Relaxed structures: Pt(111) on SiO2(111) (α-cristobalite structure)

The metal film is strained to fit the substrate, and the learned potential PET-MAD placed it. DFT then relaxed the substrate's upper half and the film's two nearest planes, with the rest of the film rigid.

The strained film alone (68 Pt atoms), relaxed in r2SCAN+rVV10:
68
Lattice="6.9253 0 0 0 15.1651 0 0 0 32.2777" pbc="T T F"
Pt 3.473 0.487 19.609
Pt 5.917 1.378 19.609
Pt 1.436 2.268 19.611
Pt 3.879 3.166 19.608
Pt 6.323 4.056 19.608
Pt 1.845 4.947 19.606
Pt 4.289 5.843 19.605
Pt 6.732 6.731 19.608
Pt 2.257 7.619 19.608
Pt 4.697 8.518 19.595
Pt 0.214 9.402 19.612
Pt 2.659 10.295 19.604
Pt 5.102 11.189 19.607
Pt 0.622 12.079 19.608
Pt 3.066 12.973 19.611
Pt 5.511 13.866 19.607
Pt 1.029 14.755 19.617
Pt 4.741 0.8 22.036
Pt 0.26 1.692 22.036
Pt 2.704 2.585 22.036
Pt 5.148 3.477 22.035
Pt 0.667 4.368 22.034
Pt 3.112 5.26 22.035
Pt 5.557 6.154 22.037
Pt 1.075 7.045 22.034
Pt 3.518 7.936 22.04
Pt 5.965 8.83 22.042
Pt 1.484 9.722 22.036
Pt 3.927 10.613 22.035
Pt 6.371 11.505 22.035
Pt 1.89 12.397 22.036
Pt 4.335 13.289 22.034
Pt 6.778 14.181 22.035
Pt 2.297 15.074 22.035
Pt 3.578 0.191 24.436
Pt 6.022 1.083 24.436
Pt 1.541 1.975 24.436
Pt 3.985 2.867 24.436
Pt 6.429 3.759 24.436
Pt 1.948 4.651 24.436
Pt 4.393 5.543 24.436
Pt 6.837 6.435 24.436
Pt 2.356 7.327 24.436
Pt 4.8 8.22 24.436
Pt 0.319 9.111 24.436
Pt 2.763 10.004 24.436
Pt 5.207 10.896 24.436
Pt 0.726 11.788 24.436
Pt 3.17 12.68 24.436
Pt 5.615 13.572 24.436
Pt 1.134 14.464 24.436
Pt 0.59 0.786 26.703
Pt 3.035 1.678 26.703
Pt 5.479 2.57 26.703
Pt 0.998 3.462 26.703
Pt 3.442 4.354 26.703
Pt 5.886 5.246 26.703
Pt 1.405 6.138 26.703
Pt 3.849 7.03 26.703
Pt 6.294 7.922 26.703
Pt 1.813 8.814 26.703
Pt 4.257 9.706 26.703
Pt 6.701 10.598 26.703
Pt 2.22 11.49 26.703
Pt 4.664 12.382 26.703
Pt 0.183 13.275 26.703
Pt 2.627 14.167 26.703
Pt 5.072 15.059 26.703

The substrate's slab alone (64 O and 32 Si atoms), relaxed in r2SCAN+rVV10:
96
Lattice="6.9253 0 0 0 15.1651 0 0 0 32.2777" pbc="T T F"
O 4.514 3.784 5.529
O 6.15 6.009 5.5
O 1.052 11.367 5.529
O 2.687 13.591 5.5
Si 4.799 5.378 5.773
Si 1.336 12.96 5.773
O 5.914 1.303 6.311
O 3.511 6.261 6.253
O 2.451 8.885 6.311
O 0.048 13.843 6.253
Si 4.87 2.553 6.587
Si 1.407 10.136 6.587
O 3.436 1.875 6.882
O 6.899 9.458 6.882
Si 6.654 0.058 7.12
Si 3.191 7.641 7.12
O 1.179 0.565 7.672
O 4.642 8.147 7.672
O 1.288 3.142 7.768
O 5.54 3.483 7.754
O 4.75 10.724 7.768
O 2.077 11.066 7.754
Si 2.195 1.812 7.913
Si 5.657 9.394 7.913
O 2.214 7.22 8.347
O 5.677 14.803 8.347
Si 0.019 3.789 8.517
Si 3.481 11.372 8.517
O 0.3 5.366 8.651
O 3.763 12.949 8.651
O 2.909 1.812 9.361
Si 1.39 6.3 9.413
O 6.372 9.394 9.361
Si 4.853 13.882 9.413
O 6.722 3.077 9.958
O 3.259 10.66 9.958
O 2.387 5.367 10.265
O 5.85 12.949 10.265
O 0.516 7.231 10.412
O 3.979 14.813 10.412
Si 3.456 1.141 10.718
Si 6.918 8.723 10.718
O 4.715 4.555 10.861
O 1.253 12.137 10.861
Si 5.622 3.244 11.119
Si 2.159 10.826 11.119
O 4.715 1.932 11.377
O 1.253 9.515 11.377
Si 3.463 5.339 11.508
Si 0 12.921 11.508
O 2.287 1.164 11.8
O 5.75 8.747 11.8
O 4.037 6.787 11.88
O 0.574 14.37 11.879
O 6.459 3.417 12.506
O 2.997 10.999 12.506
Si 1.492 0.171 12.78
O 2.614 4.766 12.754
Si 4.955 7.753 12.78
O 6.077 12.348 12.754
O 0.463 1.09 13.596
O 3.926 8.673 13.596
O 5.988 6.953 13.717
O 2.526 14.535 13.717
Si 0.001 2.612 13.821
Si 3.464 10.195 13.821
Si 2.068 4.79 14.292
Si 5.53 12.372 14.292
O 1.197 3.441 14.521
O 4.66 11.023 14.521
O 5.65 2.414 14.792
O 1.221 6.073 14.797
O 2.187 9.996 14.792
O 4.684 13.655 14.797
O 3.479 4.674 15.104
O 0.016 12.257 15.104
Si 6.627 6.799 15.224
Si 3.165 14.382 15.224
O 3.947 0.614 15.828
O 0.484 8.196 15.828
O 5.99 5.356 15.924
O 2.527 12.939 15.924
O 1.664 0.118 15.954
O 5.127 7.7 15.954
Si 5.033 1.751 16.117
Si 1.57 9.334 16.117
Si 4.554 4.687 16.299
Si 1.092 12.27 16.299
Si 3.843 7.342 16.724
Si 0.38 14.925 16.724
O 4.636 3.155 16.928
O 1.173 10.738 16.928
O 6.205 0.872 16.973
O 2.742 8.455 16.973
O 3.793 5.852 17.315
O 0.331 13.434 17.315

The strained film alone (68 Pt atoms), relaxed in r2SCAN+rVV10:
68
Lattice="6.9253 0 0 0 15.1651 0 0 0 32.2777" pbc="T T F"
Pt 3.314 0.035 19.277
Pt 5.758 0.928 19.277
Pt 1.277 1.82 19.277
Pt 3.721 2.712 19.277
Pt 6.165 3.604 19.277
Pt 1.684 4.496 19.277
Pt 4.128 5.388 19.277
Pt 6.573 6.28 19.277
Pt 2.092 7.172 19.277
Pt 4.536 8.064 19.277
Pt 0.055 8.956 19.277
Pt 2.499 9.848 19.277
Pt 4.943 10.74 19.277
Pt 0.462 11.632 19.277
Pt 2.906 12.524 19.277
Pt 5.351 13.417 19.277
Pt 0.869 14.309 19.277
Pt 4.629 0.272 21.701
Pt 0.148 1.164 21.701
Pt 2.593 2.056 21.701
Pt 5.037 2.948 21.701
Pt 0.556 3.84 21.701
Pt 3 4.732 21.701
Pt 5.444 5.624 21.701
Pt 0.963 6.516 21.701
Pt 3.407 7.408 21.701
Pt 5.851 8.3 21.701
Pt 1.37 9.192 21.701
Pt 3.815 10.084 21.701
Pt 6.259 10.976 21.701
Pt 1.778 11.868 21.701
Pt 4.222 12.76 21.701
Pt 6.666 13.652 21.701
Pt 2.185 14.545 21.701
Pt 5.938 0.509 24.099
Pt 1.457 1.401 24.099
Pt 3.901 2.293 24.099
Pt 6.345 3.186 24.099
Pt 1.864 4.078 24.099
Pt 4.308 4.97 24.099
Pt 6.753 5.862 24.099
Pt 2.271 6.754 24.099
Pt 4.716 7.646 24.099
Pt 0.235 8.538 24.099
Pt 2.679 9.43 24.099
Pt 5.123 10.322 24.099
Pt 0.642 11.214 24.099
Pt 3.086 12.106 24.099
Pt 5.53 12.998 24.099
Pt 1.049 13.89 24.099
Pt 3.494 14.782 24.099
Pt 0.506 0.212 26.366
Pt 2.95 1.104 26.366
Pt 5.395 1.996 26.366
Pt 0.913 2.888 26.366
Pt 3.358 3.78 26.366
Pt 5.802 4.672 26.366
Pt 1.321 5.564 26.366
Pt 3.765 6.456 26.366
Pt 6.209 7.348 26.366
Pt 1.728 8.241 26.366
Pt 4.172 9.133 26.366
Pt 6.617 10.025 26.366
Pt 2.136 10.917 26.366
Pt 4.58 11.809 26.366
Pt 0.099 12.701 26.366
Pt 2.543 13.593 26.366
Pt 4.987 14.485 26.366
